Relaxed structures from a DFT study of Mn at the coincidence interface of Ir(111) with O-terminated α-quartz SiO2(0001)

They can include metastable forms and reference structures, such as a clean host or a free molecule. Learned potentials proposed many of the starting structures, and made any amorphous part.

A periodic cell (Ir107Mn, net moment 2.8 μB), relaxed in r2SCAN:
108
Lattice="11.5349 0 0 0 11.5349 0 0 0 11.5349" pbc="T T T"
Ir 3.855 0 0.001
Mn 7.689 0 0
Ir 11.524 -0.001 -0.001
Ir 1.922 1.922 0
Ir 5.773 1.916 0
Ir 9.606 1.916 0
Ir 0.004 3.85 0
Ir 3.84 3.849 0
Ir 7.689 3.833 0.001
Ir 1.922 5.767 0
Ir 5.769 5.767 0
Ir 9.611 5.767 0.001
Ir 0.004 7.685 0.001
Ir 3.84 7.685 0
Ir 7.69 7.701 0
Ir 1.922 9.613 0
Ir 5.773 9.618 0
Ir 9.606 9.618 0.001
Ir 1.922 0 1.921
Ir 5.772 0 1.918
Ir 9.607 -0.001 1.917
Ir 3.847 1.922 1.922
Ir 7.689 1.917 1.918
Ir 11.532 1.922 1.923
Ir 1.922 3.845 1.925
Ir 5.767 3.843 1.923
Ir 9.612 3.842 1.922
Ir 0 5.767 1.925
Ir 3.845 5.767 1.925
Ir 7.69 5.768 1.921
Ir 1.922 7.689 1.925
Ir 5.767 7.692 1.923
Ir 9.612 7.691 1.923
Ir 3.846 9.612 1.923
Ir 7.689 9.617 1.917
Ir 11.532 9.613 1.923
Ir 0.004 0 3.85
Ir 3.84 0 3.849
Ir 7.689 0 3.835
Ir 1.922 1.925 3.845
Ir 5.767 1.923 3.843
Ir 9.612 1.922 3.843
Ir 3.846 3.844 3.844
Ir 7.689 3.849 3.85
Ir 11.533 3.843 3.844
Ir 1.922 5.767 3.847
Ir 5.764 5.767 3.845
Ir 9.614 5.767 3.846
Ir 3.846 7.691 3.844
Ir 7.689 7.685 3.85
Ir 11.533 7.692 3.844
Ir 1.922 9.61 3.845
Ir 5.767 9.613 3.843
Ir 9.611 9.613 3.843
Ir 1.922 0 5.768
Ir 5.768 0 5.767
Ir 9.611 0 5.768
Ir 0 1.925 5.768
Ir 3.844 1.924 5.768
Ir 7.69 1.922 5.768
Ir 1.922 3.845 5.768
Ir 5.765 3.845 5.768
Ir 9.614 3.845 5.768
Ir 0.001 5.767 5.767
Ir 3.843 5.768 5.768
Ir 7.689 5.767 5.768
Ir 1.922 7.689 5.768
Ir 5.764 7.689 5.768
Ir 9.614 7.689 5.768
Ir 0 9.61 5.768
Ir 3.844 9.61 5.767
Ir 7.689 9.613 5.768
Ir 0.004 0 7.686
Ir 3.84 0 7.686
Ir 7.69 0 7.7
Ir 1.922 1.924 7.69
Ir 5.767 1.922 7.692
Ir 9.612 1.922 7.692
Ir 3.846 3.843 7.691
Ir 7.689 3.849 7.686
Ir 11.533 3.844 7.692
Ir 1.922 5.767 7.689
Ir 5.764 5.767 7.69
Ir 9.614 5.767 7.69
Ir 3.846 7.692 7.691
Ir 7.689 7.685 7.685
Ir 11.533 7.691 7.691
Ir 1.922 9.61 7.69
Ir 5.767 9.613 7.692
Ir 9.612 9.612 7.692
Ir 1.922 0 9.614
Ir 5.772 0 9.618
Ir 9.607 0 9.617
Ir 3.847 1.922 9.613
Ir 7.689 1.917 9.618
Ir 11.532 1.922 9.613
Ir 1.922 3.845 9.61
Ir 5.767 3.843 9.613
Ir 9.612 3.843 9.613
Ir 0 5.767 9.61
Ir 3.844 5.767 9.61
Ir 7.689 5.767 9.614
Ir 1.922 7.69 9.61
Ir 5.767 7.692 9.613
Ir 9.612 7.692 9.613
Ir 3.846 9.613 9.613
Ir 7.69 9.617 9.618
Ir 11.532 9.612 9.613

A periodic cell (Ir108Mn, net moment 2.1 μB), relaxed in r2SCAN:
109
Lattice="11.5349 0 0 0 11.5349 0 0 0 11.5349" pbc="T T T"
Ir 0.014 0.021 0.007
Ir 3.828 0.022 0.008
Ir 0.015 3.835 0.007
Ir 3.827 3.834 0.008
Mn 1.921 1.929 1.914
Ir 4.185 1.928 1.917
Ir 7.689 1.928 1.915
Ir 11.192 1.929 1.912
Ir 5.8 3.902 1.915
Ir 9.579 3.902 1.915
Ir 1.921 4.192 1.915
Ir 3.894 5.806 1.914
Ir 7.689 5.78 1.914
Ir 11.483 5.808 1.914
Ir 1.921 7.696 1.915
Ir 5.772 7.696 1.914
Ir 9.604 7.696 1.915
Ir 3.894 9.585 1.915
Ir 7.688 9.612 1.915
Ir 11.483 9.586 1.915
Ir 1.921 11.2 1.914
Ir 5.798 11.49 1.914
Ir 9.578 11.49 1.914
Ir 0.015 0.023 3.821
Ir 3.827 0.021 3.822
Ir 0.014 3.834 3.821
Ir 3.828 3.836 3.821
Ir 7.689 3.86 3.848
Ir 5.776 5.783 3.842
Ir 9.601 5.782 3.843
Ir 3.853 7.696 3.848
Ir 7.689 7.696 3.834
Ir 11.524 7.696 3.847
Ir 5.776 9.608 3.843
Ir 9.601 9.609 3.842
Ir 7.689 11.531 3.848
Ir 5.8 1.929 3.888
Ir 9.578 1.928 3.886
Ir 1.921 5.806 3.887
Ir 1.92 9.585 3.886
Ir 1.923 1.929 4.177
Ir 5.776 0 5.769
Ir 9.601 0 5.769
Ir 3.895 1.927 5.793
Ir 7.689 1.928 5.767
Ir 11.485 1.928 5.792
Ir 1.921 3.901 5.793
Ir 5.776 3.857 5.769
Ir 9.601 3.857 5.769
Ir 3.85 5.783 5.769
Ir 7.689 5.776 5.761
Ir 11.526 5.784 5.77
Ir 1.92 7.696 5.766
Ir 5.768 7.695 5.762
Ir 9.608 7.696 5.761
Ir 3.849 9.608 5.77
Ir 7.689 9.616 5.761
Ir 11.527 9.609 5.769
Ir 1.921 11.491 5.792
Ir 7.689 0.008 7.682
Ir 1.921 1.928 7.682
Ir 5.772 1.929 7.682
Ir 9.604 1.928 7.681
Ir 7.688 3.85 7.682
Ir 3.853 3.86 7.682
Ir 11.524 3.861 7.681
Ir 1.921 5.78 7.681
Ir 5.768 5.776 7.682
Ir 9.609 5.775 7.681
Ir 0 7.697 7.682
Ir 3.841 7.695 7.682
Ir 7.689 7.696 7.682
Ir 1.921 9.612 7.682
Ir 5.768 9.617 7.682
Ir 9.609 9.617 7.681
Ir 3.853 11.531 7.682
Ir 11.524 11.532 7.681
Ir 5.776 0 9.595
Ir 9.601 0 9.595
Ir 3.893 1.929 9.571
Ir 7.688 1.929 9.597
Ir 11.482 1.93 9.571
Ir 1.921 3.901 9.572
Ir 5.776 3.857 9.594
Ir 9.601 3.857 9.595
Ir 3.849 5.783 9.595
Ir 7.688 5.776 9.603
Ir 11.528 5.784 9.594
Ir 1.922 7.697 9.597
Ir 5.769 7.696 9.602
Ir 9.609 7.697 9.602
Ir 3.851 9.608 9.594
Ir 7.688 9.616 9.603
Ir 11.527 9.608 9.594
Ir 1.921 11.49 9.571
Ir 1.919 1.928 11.186
Ir 5.799 1.929 11.478
Ir 9.577 1.928 11.476
Ir 7.688 3.861 11.516
Ir 1.922 5.808 11.478
Ir 5.776 5.783 11.521
Ir 9.601 5.783 11.521
Ir 3.853 7.696 11.517
Ir 7.689 7.696 11.529
Ir 11.524 7.696 11.516
Ir 1.921 9.586 11.477
Ir 5.776 9.609 11.521
Ir 9.601 9.609 11.521
Ir 7.688 11.532 11.516

A periodic cell (Ir78MnO48Si20, net moment 3.2 μB), relaxed in r2SCAN with the first 25 atoms held:
147
Lattice="9.5154 2.3545 0 -6.7967 7.0634 0 0.8996 0.0481 23.8872" pbc="T T T"
Ir -0.681 1.996 0.01
Ir 1.991 2.03 0.013
Ir 4.711 2.02 0.024
Ir 7.373 2.006 0.012
Ir -2.09 4.313 0.049
Ir -0.788 6.667 0.036
Ir 4.712 6.738 0.035
Ir 0.621 4.396 0.058
Si 3.661 5.939 20.969
Si 1.976 1.242 21.064
Si 6.921 3.018 21.11
Si -1.114 5.531 21.125
O 3.867 4.544 21.793
O -5.101 6.904 21.824
O 6.925 4.425 21.892
O 2.847 6.952 21.947
O -1.066 4.178 21.991
O 1.692 2.418 22.22
O -1.355 6.789 22.16
O 6.952 1.861 22.285
Ir 4.201 4.455 23.779
Ir -5.232 6.776 23.821
Ir 6.935 4.45 23.862
Ir -2.529 6.747 23.866
Ir 2.864 6.812 23.873
Ir 3.354 1.25 2.134
Ir 4.707 3.603 2.121
Ir 7.444 3.604 2.112
Ir -4.798 5.963 2.13
Ir 0.642 5.965 2.125
Ir 3.35 5.955 2.149
Ir 2.007 8.315 2.113
Ir 0.651 1.226 2.193
Ir -0.714 3.581 2.196
Ir 2.026 3.604 2.179
Ir -2.088 5.928 2.21
Ir 6.066 5.936 2.169
Ir -0.716 8.3 2.225
Ir -2.063 2.793 4.358
Ir 0.67 2.796 4.388
Ir 3.384 2.797 4.365
Ir 6.102 2.793 4.385
Ir 8.82 2.795 4.365
Ir -0.697 5.146 4.373
Ir 4.737 5.142 4.383
Ir -3.419 5.156 4.384
Ir 2.03 5.154 4.373
Ir -4.778 7.496 4.368
Ir -2.048 7.508 4.404
Ir 0.668 7.499 4.372
Ir 3.38 7.491 4.392
Ir -0.677 2.002 6.608
Ir 2.045 2.014 6.599
Ir 4.758 2.006 6.609
Ir 7.474 2.014 6.602
Ir -2.041 4.356 6.603
Ir 0.678 4.366 6.598
Ir 3.408 4.365 6.613
Ir 6.115 4.366 6.587
Ir -6.118 6.7 6.577
Ir -3.399 6.715 6.6
Ir -0.669 6.725 6.606
Ir 2.037 6.713 6.604
Ir 4.763 6.709 6.607
Ir 0.7 1.196 8.771
Ir 3.439 1.234 8.82
Ir -0.658 3.576 8.778
Ir 2.085 3.589 8.808
Ir 4.779 3.577 8.824
Ir 7.513 3.567 8.806
Ir -4.74 5.927 8.755
Ir -2.022 5.937 8.837
Ir 0.709 5.933 8.821
Ir 6.16 5.926 8.835
Ir 3.429 5.908 8.88
Ir -0.653 8.258 8.853
Ir 2.062 8.251 8.85
Ir 2.067 0.468 10.899
Ir 0.741 2.777 10.903
Ir 6.179 2.796 10.934
Ir 8.898 2.774 10.948
Ir -1.946 2.769 11.015
Ir 3.446 2.809 10.994
Ir -0.66 5.107 10.957
Ir 4.879 5.132 11.013
Ir -3.378 5.194 10.971
Ir 2.074 5.152 11.026
Ir -1.999 7.507 11.042
Ir 0.701 7.491 11.03
Ir 3.49 7.506 10.984
O 4.825 7.747 12.692
O 9.234 2.49 12.865
O 5.464 5.218 12.923
O 3.402 2.84 12.958
O 0.664 7.5 13.037
O -2.072 7.596 13.027
Mn 0.301 3.757 13.117
O 1.736 5.044 13.106
O -1.187 2.628 13.314
Si 4.342 1.877 13.848
Si 5.306 6.587 13.769
Si 0.948 6.238 13.944
Si -0.535 1.263 13.958
O 5.625 2.708 14.412
O -0.348 5.264 14.405
O 0.917 1.792 14.533
O -2.938 4.883 14.549
O 4.213 6.229 14.87
O 3.489 1.436 15.159
O 8.148 3.018 15.18
O 1.692 6.588 15.315
Si -1.617 5.047 15.447
Si 1.982 1.285 15.671
Si 6.624 2.824 15.668
Si 3.08 6.063 15.969
O -5.075 6.817 16.116
O -1.385 3.669 16.257
O 2.921 4.533 16.448
O -1.569 6.268 16.495
O -0.239 8.531 16.501
O 6.337 4.096 16.638
O 1.758 2.215 16.963
O 3.446 6.997 17.212
Si 7.274 5.2 17.373
Si -0.754 7.335 17.422
Si 3.934 8.494 17.505
Si 2.407 3.534 17.619
O 9.482 2.278 18.043
O 0.565 6.706 18.113
O 6.283 6.192 18.153
O -1.19 2.229 18.418
O 3.66 3.126 18.538
O 1.215 4.228 18.455
O -1.779 7.914 18.514
O -4.423 6.085 18.638
Si 9.156 3.408 19.132
Si 1.222 5.677 19.172
Si -3.581 4.881 19.336
Si 4.451 2.047 19.434
O 2.758 5.898 19.617
O 1 1.578 19.821
O -2.219 5.476 19.956
O 5.669 2.825 20.132
O 8.258 2.738 20.275
O 0.34 5.746 20.498
O 5.103 6.519 20.511
O 3.492 1.393 20.55

A periodic cell (Ir77MnO48Si20, net moment 3.4 μB), relaxed in r2SCAN with the first 25 atoms held:
146
Lattice="9.5154 2.3545 0 -6.7967 7.0634 0 0.8996 0.0481 23.8872" pbc="T T T"
Ir -0.681 1.996 0.01
Ir 1.991 2.03 0.013
Ir 4.711 2.02 0.024
Ir 7.373 2.006 0.012
Ir -2.09 4.313 0.049
Ir -0.788 6.667 0.036
Ir 4.712 6.738 0.035
Ir 0.621 4.396 0.058
Si 3.661 5.939 20.969
Si 1.976 1.242 21.064
Si 6.921 3.018 21.11
Si -1.114 5.531 21.125
O 3.867 4.544 21.793
O -5.101 6.904 21.824
O 6.925 4.425 21.892
O 2.847 6.952 21.947
O -1.066 4.178 21.991
O 1.692 2.418 22.22
O -1.355 6.789 22.16
O 6.952 1.861 22.285
Ir 4.201 4.455 23.779
Ir -5.232 6.776 23.821
Ir 6.935 4.45 23.862
Ir -2.529 6.747 23.866
Ir 2.864 6.812 23.873
Ir 3.338 1.256 2.139
Ir 4.689 3.611 2.12
Ir 7.425 3.609 2.119
Ir -4.816 5.97 2.138
Ir 0.628 5.971 2.128
Ir 1.991 8.318 2.12
Ir 0.629 1.234 2.194
Ir -0.734 3.589 2.201
Ir 2.007 3.609 2.185
Ir -2.106 5.934 2.211
Ir 6.041 5.941 2.175
Ir 3.328 5.96 2.155
Ir -0.735 8.305 2.229
Ir -2.102 2.808 4.368
Ir 0.63 2.808 4.399
Ir 3.34 2.804 4.378
Ir 6.056 2.807 4.389
Ir 8.78 2.809 4.369
Ir -3.46 5.175 4.387
Ir -0.737 5.161 4.376
Ir 1.981 5.16 4.396
Ir 4.691 5.154 4.39
Ir -4.822 7.512 4.376
Ir -2.095 7.52 4.411
Ir 0.628 7.52 4.389
Ir 3.345 7.503 4.411
Ir -0.743 2.026 6.618
Ir 1.982 2.028 6.626
Ir 4.699 2.031 6.617
Ir 7.416 2.027 6.612
Ir -2.097 4.373 6.611
Ir 0.624 4.386 6.609
Ir 3.346 4.377 6.623
Ir 6.052 4.384 6.596
Ir -6.18 6.736 6.602
Ir -3.45 6.734 6.627
Ir -0.728 6.747 6.606
Ir 1.98 6.727 6.621
Ir 4.699 6.735 6.613
Ir 0.6 1.26 8.794
Ir -0.772 3.59 8.807
Ir 4.694 3.586 8.838
Ir 7.418 3.603 8.82
Ir -2.101 5.943 8.842
Ir 0.633 5.942 8.836
Ir -4.826 5.96 8.772
Ir 6.086 5.952 8.815
Ir 1.98 8.263 8.844
Ir 3.328 1.241 8.889
Ir 1.965 3.589 8.896
Ir 3.341 5.908 8.889
Ir -0.737 8.27 8.855
Ir 6.089 2.805 10.934
Ir 8.772 2.769 10.939
Ir -0.776 5.186 10.947
Ir 1.898 0.519 10.975
Ir 0.505 2.838 10.983
Ir 3.363 2.826 11.03
Ir 4.837 5.146 10.984
Ir 1.977 5.155 11.029
Ir -3.464 5.251 10.963
Ir 3.404 7.498 10.965
Ir -2.086 7.526 11.056
Ir 0.627 7.522 11.051
Mn -2.076 2.842 11.704
O 0.359 0.257 12.674
O 4.872 7.645 12.696
O -0.531 2.704 12.896
O 5.904 5.27 12.885
O 3.386 2.835 12.979
O 1.956 5.158 12.97
O 0.712 7.498 13.025
O -2.115 7.601 13.025
Si -0.116 1.376 13.776
Si 0.986 6.125 13.839
Si 5.436 6.566 13.798
Si 4.367 1.894 13.862
O -0.379 5.329 14.215
O 5.689 2.74 14.276
O -2.903 4.911 14.643
O 1.141 1.774 14.664
O 8.221 3.138 14.688
O 4.293 6.021 14.755
O 1.741 6.454 15.233
O 3.661 1.467 15.257
Si 6.802 2.894 15.432
Si -1.476 5.136 15.381
Si 2.161 1.264 15.793
Si 3.141 5.96 15.866
O -4.917 6.782 16.165
O -1.224 3.796 16.261
O 6.787 1.578 16.357
O 6.555 4.178 16.398
O 3.012 4.451 16.412
O -1.413 6.388 16.404
O 1.906 2.152 17.109
O 3.517 6.94 17.078
Si 7.413 5.24 17.279
Si -0.643 7.499 17.308
Si 3.992 8.415 17.484
Si 2.444 3.572 17.647
O 2.743 9.258 18.038
O 0.601 6.871 18.138
O 6.376 6.114 18.151
O -1.085 2.176 18.297
O -1.744 8.111 18.328
O 1.216 4.343 18.358
O -4.405 5.98 18.644
O 3.647 3.278 18.673
Si 9.183 3.359 19.088
Si 1.22 5.764 19.138
Si -3.54 4.797 19.328
Si 4.444 2.089 19.409
O 2.754 5.962 19.616
O 0.981 1.562 19.836
O -2.217 5.465 19.958
O 8.225 2.745 20.221
O 5.645 2.804 20.186
O 3.481 1.347 20.479
O 0.329 5.751 20.468
O 5.131 6.45 20.506

A periodic cell (Ir78MnO48Si20, net moment 3.7 μB), relaxed in r2SCAN with the first 25 atoms held:
147
Lattice="9.5154 2.3545 0 -6.7967 7.0634 0 0.8996 0.0481 23.8872" pbc="T T T"
Ir -0.681 1.996 0.01
Ir 1.991 2.03 0.013
Ir 4.711 2.02 0.024
Ir 7.373 2.006 0.012
Ir -2.09 4.313 0.049
Ir -0.788 6.667 0.036
Ir 4.712 6.738 0.035
Ir 0.621 4.396 0.058
Si 3.661 5.939 20.969
Si 1.976 1.242 21.064
Si 6.921 3.018 21.11
Si -1.114 5.531 21.125
O 3.867 4.544 21.793
O -5.101 6.904 21.824
O 6.925 4.425 21.892
O 2.847 6.952 21.947
O -1.066 4.178 21.991
O 1.692 2.418 22.22
O -1.355 6.789 22.16
O 6.952 1.861 22.285
Ir 4.201 4.455 23.779
Ir -5.232 6.776 23.821
Ir 6.935 4.45 23.862
Ir -2.529 6.747 23.866
Ir 2.864 6.812 23.873
Ir 3.326 1.258 2.135
Ir 4.673 3.616 2.111
Ir 7.413 3.606 2.119
Ir -4.825 5.969 2.133
Ir 0.615 5.972 2.13
Ir 1.98 8.322 2.114
Ir 0.618 1.234 2.192
Ir -0.744 3.589 2.2
Ir 1.993 3.609 2.181
Ir -2.119 5.93 2.208
Ir 6.034 5.942 2.169
Ir 3.32 5.958 2.152
Ir -0.754 8.309 2.223
Ir -2.126 2.809 4.362
Ir 0.605 2.809 4.396
Ir 3.316 2.801 4.366
Ir 6.032 2.804 4.385
Ir 8.753 2.812 4.36
Ir -3.484 5.174 4.383
Ir -0.764 5.161 4.38
Ir 1.959 5.165 4.383
Ir 4.666 5.154 4.38
Ir -4.845 7.512 4.372
Ir -2.116 7.52 4.405
Ir 0.598 7.515 4.368
Ir 3.312 7.508 4.392
Ir -0.784 2.024 6.618
Ir 1.947 2.034 6.619
Ir 4.661 2.04 6.609
Ir 7.372 2.037 6.611
Ir -2.139 4.371 6.608
Ir 0.581 4.385 6.609
Ir 3.305 4.38 6.612
Ir 6.012 4.383 6.577
Ir -6.218 6.735 6.581
Ir -3.498 6.742 6.6
Ir -0.772 6.746 6.604
Ir 1.947 6.735 6.603
Ir 4.669 6.733 6.6
Ir 0.577 1.243 8.767
Ir -0.778 3.601 8.82
Ir 4.637 3.584 8.803
Ir 7.382 3.626 8.849
Ir 3.259 5.95 8.845
Ir -4.87 5.951 8.768
Ir -2.163 5.97 8.821
Ir 0.565 5.965 8.808
Ir 6.013 5.964 8.806
Ir 1.903 8.307 8.785
Ir 3.286 1.239 8.884
Ir 1.931 3.588 8.86
Ir -0.799 8.29 8.857
Ir 1.88 0.458 10.94
Ir 8.702 2.814 10.946
Ir -3.547 5.187 10.94
Ir -0.815 5.18 10.924
Ir 4.647 5.165 10.942
Ir 3.272 7.487 10.925
Ir 0.549 2.766 11.016
Ir 3.321 2.836 11.032
Ir 6.032 2.861 10.957
Ir 1.918 5.171 11.013
Ir -2.127 7.542 11.043
Ir 0.573 7.53 11.036
Ir -2.196 2.831 11.072
O 3.149 9.33 12.578
O -4.017 5.349 12.842
O 3.468 2.917 13.01
O 1.438 4.985 12.999
O -2.045 7.671 13.011
O 0.442 2.424 13.13
O 0.762 7.58 13.052
Mn -0.389 4.163 13.17
O -2.191 3.443 13.314
Si 0.285 0.966 13.833
Si 4.544 2.006 13.812
Si 1.155 6.311 13.926
Si -3.381 4.398 13.958
O 5.912 2.852 14.133
O 8.45 3.108 14.671
O -0.115 5.601 14.745
O 4.945 5.915 14.678
O 1.53 0.769 14.812
O 2.366 6.594 14.917
O -2.711 5.379 15.07
O 3.989 1.648 15.295
Si 6.991 2.929 15.342
Si 3.729 6.223 15.704
Si -1.306 5.344 15.842
Si 2.521 1.421 15.897
O 0.104 8.633 16.228
O -1.144 3.851 16.42
O 6.735 4.163 16.375
O 1.946 2.817 16.478
O 3.494 4.932 16.624
O 4.055 7.522 16.576
O -1.208 6.438 16.972
O -4.186 7.432 17.099
Si -2.085 2.905 17.346
Si 2.541 3.944 17.476
Si -0.467 7.777 17.475
Si -5.264 6.356 17.621
O 9.623 2.347 17.939
O 1.25 4.732 18.065
O 6.319 6.128 18.147
O 5.182 1.44 18.312
O -1.128 2.242 18.441
O 0.798 7.314 18.373
O 3.427 3.316 18.669
O -4.623 5.835 18.986
Si 9.167 3.369 19.105
Si 1.263 5.962 19.128
Si 4.384 2.269 19.436
Si -3.558 4.719 19.429
O 2.812 6.009 19.594
O 0.958 1.567 19.858
O -2.228 5.445 19.967
O 8.18 2.674 20.169
O 5.562 2.973 20.265
O 3.472 1.385 20.445
O 0.315 5.729 20.398
O 5.207 6.306 20.619

A periodic cell (Ir77MnO48Si20, net moment 3 μB), relaxed in r2SCAN with the first 25 atoms held:
146
Lattice="9.5154 2.3545 0 -6.7967 7.0634 0 0.8996 0.0481 23.8872" pbc="T T T"
Ir -0.681 1.996 0.01
Ir 1.991 2.03 0.013
Ir 4.711 2.02 0.024
Ir 7.373 2.006 0.012
Ir -2.09 4.313 0.049
Ir -0.788 6.667 0.036
Ir 4.712 6.738 0.035
Ir 0.621 4.396 0.058
Si 3.661 5.939 20.969
Si 1.976 1.242 21.064
Si 6.921 3.018 21.11
Si -1.114 5.531 21.125
O 3.867 4.544 21.793
O -5.101 6.904 21.824
O 6.925 4.425 21.892
O 2.847 6.952 21.947
O -1.066 4.178 21.991
O 1.692 2.418 22.22
O -1.355 6.789 22.16
O 6.952 1.861 22.285
Ir 4.201 4.455 23.779
Ir -5.232 6.776 23.821
Ir 6.935 4.45 23.862
Ir -2.529 6.747 23.866
Ir 2.864 6.812 23.873
Ir 3.337 1.257 2.14
Ir 4.684 3.609 2.123
Ir 7.422 3.609 2.121
Ir -4.817 5.971 2.138
Ir 0.626 5.969 2.127
Ir 1.99 8.319 2.122
Ir 0.626 1.234 2.195
Ir -0.735 3.589 2.204
Ir 2.004 3.613 2.19
Ir -2.108 5.932 2.211
Ir 6.039 5.942 2.179
Ir 3.329 5.957 2.156
Ir -0.738 8.305 2.231
Ir -2.103 2.809 4.368
Ir 0.624 2.808 4.401
Ir 3.333 2.801 4.384
Ir 6.054 2.806 4.392
Ir 8.777 2.811 4.379
Ir -3.459 5.174 4.395
Ir -0.743 5.158 4.387
Ir 1.984 5.17 4.398
Ir 4.699 5.154 4.4
Ir -4.826 7.509 4.375
Ir -2.096 7.518 4.415
Ir 0.623 7.516 4.384
Ir 3.34 7.508 4.404
Ir -0.743 2.023 6.631
Ir 1.991 2.031 6.611
Ir 4.699 2.029 6.615
Ir 7.415 2.031 6.63
Ir -2.098 4.371 6.635
Ir 0.62 4.379 6.614
Ir 3.348 4.379 6.62
Ir 6.05 4.384 6.605
Ir -6.183 6.736 6.609
Ir -3.455 6.734 6.633
Ir -0.731 6.749 6.611
Ir 1.974 6.72 6.61
Ir 4.697 6.737 6.619
Ir 0.597 1.243 8.805
Ir -0.772 3.577 8.837
Ir 4.668 3.568 8.823
Ir 7.423 3.582 8.831
Ir 0.623 5.947 8.841
Ir 6.081 5.948 8.839
Ir -4.844 5.961 8.78
Ir 3.311 1.232 8.891
Ir 1.955 3.592 8.879
Ir 3.339 5.911 8.875
Ir -2.111 5.96 8.851
Ir -0.74 8.285 8.872
Ir 1.974 8.284 8.862
Ir 1.874 0.495 10.97
Ir 3.316 2.814 11.024
Ir 6.057 2.799 10.953
Mn 8.747 2.755 11.049
Ir 0.569 2.866 10.979
Ir 4.76 5.125 10.981
Ir -0.787 5.189 10.97
Ir 1.997 5.168 11.013
Ir -3.498 5.257 10.974
Ir 0.602 7.518 11.042
Ir 3.384 7.481 10.961
Ir -2.098 7.536 11.062
Ir -2.12 2.878 11.214
O 0.359 0.205 12.622
O 4.885 7.594 12.722
O -0.591 2.61 12.755
O 5.985 5.227 12.797
O 3.37 2.834 12.975
O 1.974 5.159 12.954
O 0.701 7.495 13.018
O -2.144 7.583 13.03
Si -0.142 1.327 13.706
Si 1.023 6.132 13.833
Si 5.509 6.497 13.767
Si 4.336 1.882 13.858
O -0.314 5.309 14.248
O 5.661 2.722 14.273
O 1.087 1.79 14.609
O 8.2 3.091 14.623
O -2.845 4.859 14.615
O 4.389 5.896 14.73
O 3.609 1.464 15.244
O 1.84 6.483 15.185
Si 6.797 2.874 15.406
Si -1.439 5.114 15.386
Si 2.098 1.272 15.752
Si 3.211 5.917 15.824
O -4.984 6.791 16.121
O 6.788 1.565 16.344
O -1.194 3.788 16.285
O 6.578 4.169 16.361
O 2.996 4.423 16.386
O -1.413 6.381 16.395
O 3.604 6.889 17.039
O 1.847 2.153 17.074
Si 7.439 5.205 17.271
Si -0.636 7.486 17.301
Si 4.015 8.38 17.455
Si 2.427 3.553 17.626
O 0.615 6.853 18.116
O 2.761 9.167 18.078
O 6.41 6.053 18.179
O -1.058 2.1 18.253
O -1.722 8.096 18.338
O 1.218 4.329 18.361
O 3.638 3.239 18.637
O -4.342 5.96 18.576
Si 9.196 3.306 19.085
Si 1.223 5.754 19.133
Si -3.522 4.777 19.313
Si 4.449 2.079 19.404
O 2.755 5.952 19.614
O 0.987 1.538 19.826
O -2.212 5.457 19.956
O 8.225 2.733 20.226
O 5.642 2.812 20.182
O 3.483 1.348 20.481
O 0.327 5.755 20.461
O 5.123 6.463 20.493
